Relaxed structures: I-43d Cu15Si4(110) on P4/mmm FePd(001)

1 cell of Cu15Si4(110) on 9 of FePd(001), with [1-11] along [100]; the film is strained by +3.4% and −2.5% in the plane and −0.2% along its normal. The learned potential PET-MAD placed the film on the substrate, for up to three pairs of terminations. DFT then relaxed up to 6 Å on each side of the interface, with the rest of the substrate held and the rest of the film rigid, and the same atoms of each slab alone.

The interface (60 Cu, 36 Fe, 36 Pd and 16 Si atoms), relaxed in r2SCAN+rVV10:
148
Lattice="-8.0997 0 0 -2.6999 -8.0997 0 0 0 40.32" pbc="T T F"
Pd -9.45 -6.75 6.582
Pd -6.75 -6.75 6.582
Pd -4.05 -6.75 6.582
Pd -6.75 -4.05 6.582
Pd -4.05 -4.05 6.582
Pd -1.35 -4.05 6.582
Pd -6.75 -1.35 6.582
Pd -4.05 -1.35 6.582
Pd -1.35 -1.35 6.582
Fe -8.1 -5.4 8.443
Fe -5.4 -5.4 8.443
Fe -2.7 -5.4 8.443
Fe -8.1 -2.7 8.443
Fe -5.4 -2.7 8.443
Fe -2.7 -2.7 8.443
Fe -5.4 0 8.443
Fe -2.7 0 8.443
Fe 0 0 8.443
Pd -9.45 -6.75 10.304
Pd -6.75 -6.75 10.304
Pd -4.05 -6.75 10.304
Pd -6.75 -4.05 10.304
Pd -4.05 -4.05 10.304
Pd -1.35 -4.05 10.304
Pd -6.75 -1.35 10.304
Pd -4.05 -1.35 10.304
Pd -1.35 -1.35 10.304
Fe -8.1 -5.4 12.165
Fe -5.4 -5.4 12.165
Fe -2.7 -5.4 12.165
Fe -8.1 -2.7 12.165
Fe -5.4 -2.7 12.165
Fe -2.7 -2.7 12.165
Fe -5.4 0 12.165
Fe -2.7 0 12.165
Fe 0 0 12.165
Pd -9.45 -6.75 14.025
Pd -6.75 -6.75 14.025
Pd -4.05 -6.75 14.025
Pd -6.75 -4.05 14.025
Pd -4.05 -4.05 14.025
Pd -1.35 -4.05 14.025
Pd -6.75 -1.35 14.025
Pd -4.05 -1.35 14.025
Pd -1.35 -1.35 14.025
Fe -8.114 -5.387 15.895
Fe -5.408 -5.364 15.882
Fe -2.68 -5.37 15.899
Fe -8.093 -2.713 15.889
Fe -5.407 -2.703 15.89
Fe -2.699 -2.723 15.886
Fe -8.068 -0.005 15.86
Fe -5.417 -0.006 15.868
Fe -2.718 -0.023 15.857
Pd -6.753 -6.765 17.698
Pd -4.061 -6.764 17.663
Pd -4.059 -1.336 17.738
Pd -1.343 -1.341 17.689
Pd -9.45 -6.774 17.769
Pd -9.428 -4.05 17.816
Pd -6.754 -4.041 17.779
Pd -4.059 -4.02 17.778
Pd -6.751 -1.348 17.765
Fe -5.378 -5.469 19.495
Fe -2.792 -5.455 19.474
Fe -2.656 -2.554 19.512
Fe -5.353 -8.081 19.645
Fe -8.029 -5.462 19.599
Fe -0.133 -0.056 19.598
Fe -5.342 -0.046 19.614
Fe -8.025 -2.657 19.678
Fe -5.484 -2.619 19.672
Si -9.57 -6.808 20.992
Cu -1.443 -4.091 20.995
Cu -3.97 -3.961 21.079
Si -6.682 -6.774 21.234
Cu -4.078 -6.464 21.418
Cu -6.552 -4.422 21.41
Cu -3.885 -1.401 21.361
Si -1.34 -1.406 21.425
Cu -6.888 -1.129 21.417
Si -5.464 -2.659 22.465
Cu -8.643 -5.518 22.657
Cu -8.036 -2.988 22.686
Cu -5.352 -8.014 22.829
Cu -7.907 -7.983 22.914
Cu -2.536 -7.493 23.001
Cu -2.424 -3.147 22.97
Cu -4.425 -4.687 23.301
Cu -6.498 -5.962 23.601
Cu -6.75 -1.358 23.974
Cu -1.267 -1.302 24.152
Cu -2.347 -5.347 24.328
Cu -4.105 -2.028 24.332
Si -8.321 -4.319 24.663
Cu -6.124 -3.552 24.659
Cu -4.378 -6.699 24.763
Si -6.412 -7.954 25.121
Cu -8.528 -6.699 25.117
Si -10.535 -7.99 25.344
Cu -2.116 -3.213 25.609
Si -4.165 -4.406 25.752
Cu -6.47 -5.568 26.033
Cu -7.923 -2.285 26.025
Cu -5.755 -0.868 26.161
Cu -1.788 -0.344 26.529
Cu -2.585 -6.141 26.678
Cu -3.728 -1.957 26.863
Cu -8.537 -4.491 27.006
Cu -5.814 -3.383 27.182
Cu -6.639 -7.641 27.496
Cu -4.768 -5.95 27.716
Cu -7.771 -0.453 27.706
Si -1.49 -2.31 27.93
Cu -3.141 -4.09 28.01
Cu -8.815 -6.796 28.198
Si -5.538 -1.256 28.533
Si -6.889 -5.307 28.551
Cu -7.467 -2.762 28.87
Si -2.851 -6.356 29.099
Cu -1.784 -0.082 29.053
Cu -9.158 -4.477 29.381
Cu -3.401 -1.957 29.369
Cu -5.314 -3.596 29.662
Cu -7.157 -7.431 29.883
Cu -5.114 -6.019 30.135
Cu -7.254 -0.527 30.093
Cu -1.221 -2.167 30.413
Cu -3.161 -4.464 30.582
Cu -7.202 -4.958 30.83
Cu -9.287 -6.367 30.899
Cu -5.135 -1.438 30.947
Cu -3.441 -7.271 31.314
Si -2.826 -0.35 31.258
Cu -7.174 -2.628 31.751
Si -9.245 -3.997 32.102
Si -5.183 -3.914 32.092
Cu -3.13 -2.568 32.185
Cu -7.487 -7.377 32.407
Si -6.963 -0.283 32.545
Cu -5.333 -6.254 32.638
Cu -0.962 -1.455 32.721
Cu -3.264 -4.949 32.983
Cu -7.242 -4.811 33.17
Cu -9.324 -6.118 33.348
Cu -5.21 -1.732 33.285
Cu -2.996 -0.443 33.587
Cu -3.378 -7.319 33.726

The strained slab of I-43d Cu15Si4(110) alone (60 Cu and 16 Si atoms), relaxed in r2SCAN+rVV10:
76
Lattice="-8.0997 0 0 -2.6999 -8.0997 0 0 0 25.92" pbc="T T F"
Cu -5.129 -4.694 6.647
Cu -9.165 -3.814 6.624
Cu -7.411 -1.992 6.726
Si -6.83 -6.374 6.822
Cu -5.722 -0.095 6.911
Cu -3.333 -3.001 7.168
Si -2.86 -5.384 7.309
Si -1.46 -1.423 7.302
Cu -4.659 -6.942 7.615
Si -5.443 -2.406 7.88
Cu -8.819 -5.969 8.006
Cu -7.082 -4.194 8.02
Cu -3.596 -0.597 7.952
Cu -10.591 -7.807 8.15
Cu -1.662 -3.429 8.892
Cu -4.484 -4.667 8.969
Cu -6.678 -6.383 9.227
Cu -7.69 -2.013 9.162
Cu -5.711 -0.411 9.342
Cu -1.725 -0.994 9.665
Cu -2.331 -5.668 9.819
Cu -3.852 -2.338 9.807
Si -8.159 -4.524 10.188
Cu -6.041 -3.335 10.273
Cu -4.442 -6.739 10.415
Si -7.781 -0.052 10.682
Si -3.715 -0.097 10.731
Cu -8.494 -6.762 11.119
Si -4.144 -4.499 11.321
Cu -2.055 -3.438 11.271
Cu -6.388 -5.593 11.554
Cu -7.965 -2.372 11.62
Cu -5.803 -1.094 11.716
Cu -1.75 -0.46 12.088
Cu -2.547 -6.257 12.237
Cu -3.69 -2.074 12.422
Cu -8.498 -4.607 12.565
Cu -5.776 -3.499 12.741
Cu -6.601 -7.758 13.055
Cu -4.73 -6.066 13.275
Cu -7.733 -0.57 13.265
Si -1.451 -2.426 13.489
Cu -3.103 -4.206 13.569
Cu -8.777 -6.912 13.757
Si -6.85 -5.424 14.11
Si -5.5 -1.373 14.092
Cu -7.428 -2.878 14.429
Cu -1.745 -0.198 14.612
Si -2.812 -6.473 14.659
Cu -9.12 -4.593 14.941
Cu -3.362 -2.073 14.928
Cu -5.276 -3.713 15.221
Cu -7.119 -7.547 15.442
Cu -5.076 -6.135 15.694
Cu -7.215 -0.643 15.653
Cu -1.182 -2.283 15.972
Cu -3.123 -4.581 16.141
Cu -7.164 -5.075 16.389
Cu -9.248 -6.484 16.458
Cu -5.097 -1.555 16.506
Si -2.788 -0.467 16.817
Cu -3.403 -7.388 16.873
Cu -7.135 -2.745 17.311
Si -9.206 -4.114 17.661
Si -5.144 -4.03 17.651
Cu -3.092 -2.684 17.744
Cu -7.449 -7.493 17.966
Si -6.925 -0.4 18.104
Cu -5.294 -6.37 18.197
Cu -0.923 -1.571 18.28
Cu -3.226 -5.066 18.542
Cu -7.204 -4.927 18.729
Cu -5.172 -1.848 18.844
Cu -9.286 -6.234 18.907
Cu -2.957 -0.559 19.146
Cu -3.34 -7.436 19.285

The interface (60 Cu, 36 Fe, 36 Pd and 16 Si atoms), relaxed in r2SCAN+rVV10:
148
Lattice="-8.0997 0 0 -2.6999 -8.0997 0 0 0 40.32" pbc="T T F"
Pd -9.45 -6.75 6.664
Pd -6.75 -6.75 6.664
Pd -4.05 -6.75 6.664
Pd -6.75 -4.05 6.664
Pd -4.05 -4.05 6.664
Pd -1.35 -4.05 6.664
Pd -6.75 -1.35 6.664
Pd -4.05 -1.35 6.664
Pd -1.35 -1.35 6.664
Fe -8.1 -5.4 8.525
Fe -5.4 -5.4 8.525
Fe -2.7 -5.4 8.525
Fe -8.1 -2.7 8.525
Fe -5.4 -2.7 8.525
Fe -2.7 -2.7 8.525
Fe -5.4 0 8.525
Fe -2.7 0 8.525
Fe 0 0 8.525
Pd -9.45 -6.75 10.385
Pd -6.75 -6.75 10.385
Pd -4.05 -6.75 10.385
Pd -6.75 -4.05 10.385
Pd -4.05 -4.05 10.385
Pd -1.35 -4.05 10.385
Pd -6.75 -1.35 10.385
Pd -4.05 -1.35 10.385
Pd -1.35 -1.35 10.385
Fe -8.1 -5.4 12.246
Fe -5.4 -5.4 12.246
Fe -2.7 -5.4 12.246
Fe -8.1 -2.7 12.246
Fe -5.4 -2.7 12.246
Fe -2.7 -2.7 12.246
Fe -5.4 0 12.246
Fe -2.7 0 12.246
Fe 0 0 12.246
Pd -9.45 -6.75 14.107
Pd -6.75 -6.75 14.107
Pd -4.05 -6.75 14.107
Pd -6.75 -4.05 14.107
Pd -4.05 -4.05 14.107
Pd -1.35 -4.05 14.107
Pd -6.75 -1.35 14.107
Pd -4.05 -1.35 14.107
Pd -1.35 -1.35 14.107
Fe -8.107 -5.392 15.956
Fe -5.399 -5.38 15.961
Fe -2.69 -5.382 15.965
Fe -8.103 -2.699 15.967
Fe -5.403 -2.711 15.961
Fe -2.693 -2.724 15.975
Fe -5.402 -0.003 15.956
Fe -2.696 -0.01 15.951
Fe -0.003 -0.002 15.964
Pd -9.441 -6.747 17.814
Pd -6.74 -6.743 17.787
Pd -4.058 -6.746 17.815
Pd -6.756 -4.057 17.843
Pd -4.055 -4.054 17.83
Pd -6.753 -1.356 17.816
Pd -4.052 -1.354 17.809
Pd -1.356 -1.348 17.828
Pd -9.432 -4.051 17.86
Fe -5.454 -8.043 19.646
Fe -2.703 -5.432 19.609
Fe -5.443 -2.718 19.639
Fe -8.091 -0.006 19.642
Fe -5.376 -0.001 19.638
Fe -7.977 -5.494 19.705
Fe -2.674 -2.678 19.661
Fe -8.128 -2.621 19.716
Fe -5.452 -5.409 19.759
Si -4.001 -4 21.238
Cu -9.462 -6.815 21.314
Cu -3.989 -6.738 21.319
Cu -9.412 -4.211 21.288
Cu -4.107 -1.391 21.291
Cu -6.867 -3.904 21.431
Cu -6.621 -1.306 21.415
Cu -1.479 -1.153 21.376
Cu -6.75 -7.011 21.623
Cu -5.372 -5.211 22.622
Cu -2.583 -2.827 22.655
Si -8.255 -5.565 22.826
Si -8.169 -2.51 22.787
Cu -8.028 -0.036 22.924
Cu -2.667 -5.436 23.21
Cu -5.172 -2.645 23.18
Cu -8.441 -7.988 23.473
Si -4.594 -7.166 23.566
Cu -3.509 -0.737 23.554
Cu -6.997 -4.029 24.139
Cu -1.318 -1.413 24.435
Cu -6.706 -6.508 24.481
Cu -3.293 -2.935 24.841
Cu -4.675 -5.083 24.869
Cu -6.979 -1.647 24.906
Cu -8.942 -5.754 25.123
Cu -2.94 -7.107 25.266
Si -4.742 -0.991 25.587
Cu -5.246 -7.961 25.824
Cu -8.869 -3.295 25.882
Si -2.78 -4.79 26.182
Si -6.899 -4.751 26.319
Cu -4.94 -3.29 26.537
Cu -9.289 -8.047 26.684
Si -0.593 -1.041 26.792
Cu -7.11 -7 27.052
Cu -2.848 -2.143 27.059
Cu -4.938 -5.711 27.217
Cu -8.997 -5.1 27.58
Cu -7.094 -2.797 27.729
Cu -2.837 -6.714 27.914
Cu -4.946 -1.147 28.058
Cu -2.223 -0.039 28.233
Cu -3.048 -4.298 28.548
Cu -6.889 -5.176 28.739
Cu -1.172 -2.613 28.705
Si -8.73 -7.045 28.942
Cu -7.617 -0.744 28.987
Cu -5.21 -3.441 29.246
Si -4.643 -6.025 29.553
Si -3.296 -1.959 29.617
Cu -6.604 -7.482 29.815
Cu -9.061 -4.824 30.129
Si -7.354 -3.071 30.167
Cu -2.576 -6.678 30.465
Cu -5.451 -1.213 30.473
Cu -1.792 -0.214 30.666
Cu -3.569 -4.183 30.947
Cu -6.239 -5.205 31.075
Cu -1.518 -2.636 31.119
Cu -8.425 -6.913 31.329
Cu -7.676 -1.054 31.4
Cu -5.843 -2.953 32.233
Cu -3.606 -1.794 32.193
Cu -4.216 -6.298 32.313
Cu -7.993 -4.071 32.416
Si -1.984 -5.182 32.519
Cu -6.288 -7.467 32.625
Si -5.609 -0.651 32.952
Si -1.531 -0.658 32.999
Cu -10.288 -7.447 33.154
Cu -3.981 -4.078 33.366
Si -6.089 -5.129 33.468
Cu -1.79 -2.964 33.517
Cu -8.166 -6.241 33.626
Cu -7.649 -1.839 33.656

The strained slab of I-43d Cu15Si4(110) alone (60 Cu and 16 Si atoms), relaxed in r2SCAN+rVV10:
76
Lattice="-8.0997 0 0 -2.6999 -8.0997 0 0 0 25.92" pbc="T T F"
Cu -3.603 -0.785 6.627
Cu -4.458 -6.973 6.797
Cu -5.449 -2.504 6.955
Cu -2.584 -5.171 7.1
Cu -7.258 -4.207 7.274
Cu -5.775 -0.135 7.461
Cu -6.642 -6.601 7.622
Cu -1.475 -1.22 7.646
Si -3.286 -2.906 7.763
Cu -4.91 -4.772 7.948
Cu -2.553 -7.495 8.206
Si -7.323 -1.895 8.258
Si -8.747 -5.951 8.352
Cu -9.245 -3.476 8.584
Si -4.664 -7.023 9.143
Cu -3.631 -0.696 9.07
Cu -2.813 -5.138 9.428
Cu -5.205 -2.634 9.398
Cu -7.167 -4.216 9.63
Cu -8.94 -8.096 9.843
Cu -0.86 -1.186 9.98
Cu -6.861 -6.66 10.156
Cu -2.974 -2.759 10.265
Cu -4.963 -5.059 10.471
Cu -8.974 -5.716 10.8
Cu -3.037 -7.022 10.991
Cu -6.895 -2.096 10.989
Si -4.645 -1.037 11.297
Cu -5.224 -8.058 11.363
Cu -8.972 -3.29 11.502
Si -2.872 -4.678 11.834
Si -6.933 -4.7 11.901
Cu -4.934 -3.289 12.162
Cu -9.283 -8.046 12.309
Si -0.588 -1.04 12.417
Cu -7.105 -6.999 12.677
Cu -2.842 -2.142 12.684
Cu -4.932 -5.71 12.842
Cu -8.991 -5.099 13.205
Cu -7.088 -2.796 13.354
Cu -2.832 -6.713 13.539
Cu -4.94 -1.146 13.682
Cu -2.218 -0.038 13.858
Cu -3.043 -4.297 14.173
Cu -1.166 -2.612 14.33
Cu -6.883 -5.175 14.364
Si -8.725 -7.044 14.567
Cu -7.611 -0.743 14.612
Cu -5.205 -3.44 14.87
Si -4.637 -6.024 15.178
Si -3.291 -1.958 15.242
Cu -6.599 -7.481 15.44
Cu -9.055 -4.823 15.754
Si -7.349 -3.07 15.792
Cu -2.571 -6.677 16.09
Cu -5.446 -1.212 16.098
Cu -1.787 -0.213 16.291
Cu -3.564 -4.182 16.572
Cu -6.233 -5.204 16.7
Cu -1.512 -2.635 16.743
Cu -8.419 -6.912 16.953
Cu -7.67 -1.053 17.024
Cu -3.6 -1.793 17.817
Cu -4.21 -6.298 17.938
Cu -5.838 -2.952 17.858
Cu -7.987 -4.07 18.04
Si -1.978 -5.181 18.144
Cu -6.283 -7.466 18.25
Si -1.526 -0.657 18.624
Si -5.604 -0.65 18.577
Cu -10.283 -7.446 18.779
Cu -3.976 -4.077 18.991
Si -6.083 -5.128 19.093
Cu -1.785 -2.963 19.142
Cu -8.161 -6.24 19.25
Cu -7.644 -1.838 19.28

The interface (60 Cu, 36 Fe, 36 Pd and 16 Si atoms), relaxed in r2SCAN+rVV10:
148
Lattice="-8.0997 0 0 -2.6999 -8.0997 0 0 0 40.32" pbc="T T F"
Pd -9.45 -6.75 6.6
Pd -6.75 -6.75 6.6
Pd -4.05 -6.75 6.6
Pd -6.75 -4.05 6.6
Pd -4.05 -4.05 6.6
Pd -1.35 -4.05 6.6
Pd -6.75 -1.35 6.6
Pd -4.05 -1.35 6.6
Pd -1.35 -1.35 6.6
Fe -8.1 -5.4 8.461
Fe -5.4 -5.4 8.461
Fe -2.7 -5.4 8.461
Fe -8.1 -2.7 8.461
Fe -5.4 -2.7 8.461
Fe -2.7 -2.7 8.461
Fe -5.4 0 8.461
Fe -2.7 0 8.461
Fe 0 0 8.461
Pd -9.45 -6.75 10.322
Pd -6.75 -6.75 10.322
Pd -4.05 -6.75 10.322
Pd -6.75 -4.05 10.322
Pd -4.05 -4.05 10.322
Pd -1.35 -4.05 10.322
Pd -6.75 -1.35 10.322
Pd -4.05 -1.35 10.322
Pd -1.35 -1.35 10.322
Fe -8.1 -5.4 12.182
Fe -5.4 -5.4 12.182
Fe -2.7 -5.4 12.182
Fe -8.1 -2.7 12.182
Fe -5.4 -2.7 12.182
Fe -2.7 -2.7 12.182
Fe -5.4 0 12.182
Fe -2.7 0 12.182
Fe 0 0 12.182
Pd -9.45 -6.75 14.043
Pd -6.75 -6.75 14.043
Pd -4.05 -6.75 14.043
Pd -6.75 -4.05 14.043
Pd -4.05 -4.05 14.043
Pd -1.35 -4.05 14.043
Pd -6.75 -1.35 14.043
Pd -4.05 -1.35 14.043
Pd -1.35 -1.35 14.043
Fe -5.403 -8.097 15.889
Fe -2.699 -8.097 15.903
Fe -8.1 -5.411 15.899
Fe -5.396 -5.407 15.899
Fe -2.707 -5.417 15.897
Fe -8.097 -2.688 15.902
Fe -5.411 -2.69 15.897
Fe -2.699 -2.696 15.895
Fe -5.4 0 15.902
Pd -6.762 -4.059 17.741
Pd -1.361 -4.055 17.748
Pd -4.056 -4.041 17.74
Pd -9.437 -6.751 17.771
Pd -6.747 -6.767 17.772
Pd -4.06 -6.755 17.759
Pd -6.744 -1.338 17.773
Pd -4.042 -1.348 17.759
Pd -1.364 -1.346 17.753
Fe -2.763 -5.368 19.533
Fe -8.131 -2.73 19.531
Fe -5.401 -2.723 19.529
Fe -10.775 -8.035 19.569
Fe -5.421 -5.394 19.586
Fe -8.08 -8.048 19.689
Fe -8.041 -5.48 19.665
Fe -2.675 -2.66 19.701
Fe -2.688 -0.097 19.669
Si -9.427 -4.179 21.19
Cu -6.783 -3.888 21.239
Si -1.05 -1.29 21.208
Si -6.492 -6.833 21.293
Cu -9.727 -6.592 21.311
Cu -4.115 -4.088 21.255
Si -4.358 -1.524 21.333
Cu -6.778 -1.442 21.27
Cu -4.092 -6.681 21.369
Cu -2.62 -2.657 22.429
Cu -7.92 -5.587 22.533
Cu -8.258 -7.973 22.628
Cu -2.475 -0.327 22.772
Cu -5.512 -5.114 22.877
Cu -8 -0.031 22.911
Cu -3.126 -5.315 23.293
Cu -6.877 -2.717 23.543
Cu -9.118 -3.973 23.597
Cu -4.636 -1.645 23.85
Cu -6.467 -6.991 24.001
Cu -0.994 -1.711 24.338
Cu -9.396 -6.471 24.427
Cu -3.029 -3.157 24.73
Si -7.353 -5.005 24.835
Cu -3.731 -7.363 24.923
Cu -5.242 -3.951 24.97
Si -6.938 -0.723 25.092
Si -2.945 -0.727 25.345
Cu -7.724 -7.521 25.919
Si -3.372 -5.272 25.881
Cu -9.377 -4.262 25.966
Cu -7.289 -2.923 26.09
Cu -5.598 -6.268 26.173
Cu -4.995 -1.763 26.375
Cu -0.955 -1.151 26.738
Cu -9.851 -6.949 26.887
Cu -2.895 -2.765 27.072
Cu -7.703 -5.298 27.216
Cu -4.981 -4.19 27.391
Cu -3.106 -0.349 27.706
Cu -3.935 -6.758 27.925
Cu -6.938 -1.261 27.915
Si -8.756 -3.118 28.139
Cu -2.308 -4.898 28.219
Cu -7.982 -7.604 28.408
Si -6.05 -6.106 28.704
Si -4.748 -2.035 28.719
Cu -6.629 -3.572 29.1
Si -10.125 -7.18 29.323
Cu -0.947 -0.886 29.267
Cu -8.319 -5.319 29.556
Cu -2.622 -2.689 29.582
Cu -4.459 -4.4 29.862
Cu -3.534 -0.119 30.068
Cu -6.648 -1.35 30.332
Cu -4.204 -6.83 30.403
Cu -8.56 -3.072 30.58
Cu -2.298 -5.264 30.769
Cu -8.384 -7.269 30.987
Cu -6.361 -5.752 30.979
Cu -4.439 -2.16 31.099
Si -1.909 -1.051 31.492
Cu -10.602 -7.889 31.896
Cu -6.411 -3.466 31.975
Si -8.454 -4.776 32.319
Si -4.413 -4.773 32.263
Cu -2.363 -3.32 32.278
Cu -3.967 -0.081 32.594
Si -6.11 -1.128 32.72
Cu -8.271 -2.128 32.807
Cu -4.53 -7.077 32.919
Cu -2.482 -5.645 33.17
Cu -6.487 -5.677 33.335
Cu -8.599 -6.944 33.38
Cu -4.442 -2.646 33.44
Cu -2.324 -1.353 33.766

The strained slab of I-43d Cu15Si4(110) alone (60 Cu and 16 Si atoms), relaxed in r2SCAN+rVV10:
76
Lattice="-8.0997 0 0 -2.6999 -8.0997 0 0 0 25.92" pbc="T T F"
Cu -7.494 -0.365 6.524
Cu -4.441 -5.448 6.86
Cu -8.428 -4.582 6.851
Cu -6.693 -2.708 6.912
Si -6.166 -7.082 7.095
Cu -5.13 -0.745 7.21
Cu -2.609 -3.783 7.387
Si -0.765 -2.145 7.443
Si -2.142 -6.154 7.469
Cu -3.986 -7.675 7.902
Si -4.71 -3.096 8.101
Cu -2.921 -1.352 8.078
Cu -8.093 -6.612 8.344
Cu -6.347 -4.863 8.253
Cu -7.166 -0.204 8.837
Cu -8.948 -4.037 9.096
Cu -3.775 -5.38 9.173
Cu -6.918 -2.649 9.387
Cu -5.92 -7.077 9.488
Cu -4.904 -1.141 9.623
Cu -0.996 -1.624 9.821
Cu -3.071 -3.045 10.025
Cu -9.7 -6.165 10.12
Si -7.4 -5.188 10.446
Cu -5.275 -4.011 10.509
Cu -3.652 -7.415 10.678
Si -2.946 -0.795 10.996
Si -7.019 -0.79 11.066
Cu -7.755 -7.431 11.324
Cu -9.373 -4.063 11.511
Si -3.376 -5.157 11.558
Cu -5.622 -6.282 11.804
Cu -7.171 -3.085 11.874
Cu -5.031 -1.77 11.989
Cu -0.99 -1.159 12.352
Cu -9.887 -6.956 12.501
Cu -2.93 -2.772 12.686
Cu -7.739 -5.306 12.829
Cu -5.016 -4.198 13.005
Cu -3.141 -0.357 13.319
Cu -3.97 -6.765 13.539
Cu -6.973 -1.268 13.529
Cu -2.343 -4.905 13.833
Si -8.792 -3.125 13.753
Cu -8.017 -7.611 14.021
Si -6.085 -6.114 14.317
Si -4.784 -2.042 14.333
Cu -6.665 -3.58 14.714
Si -10.16 -7.187 14.936
Cu -0.982 -0.893 14.88
Cu -8.354 -5.326 15.17
Cu -2.657 -2.696 15.195
Cu -4.494 -4.407 15.475
Cu -3.57 -0.126 15.682
Cu -6.683 -1.357 15.945
Cu -4.239 -6.838 16.016
Cu -8.595 -3.079 16.194
Cu -2.333 -5.272 16.382
Cu -8.419 -7.277 16.6
Cu -6.396 -5.759 16.593
Cu -4.474 -2.167 16.712
Si -1.944 -1.059 17.105
Cu -10.637 -7.896 17.51
Cu -6.446 -3.473 17.588
Si -8.49 -4.783 17.933
Si -4.448 -4.78 17.876
Cu -2.398 -3.327 17.891
Cu -4.003 -0.088 18.208
Si -6.145 -1.135 18.333
Cu -8.306 -2.135 18.421
Cu -4.565 -7.084 18.533
Cu -2.518 -5.652 18.784
Cu -6.523 -5.684 18.949
Cu -8.634 -6.952 18.994
Cu -4.477 -2.653 19.054
Cu -2.359 -1.36 19.38
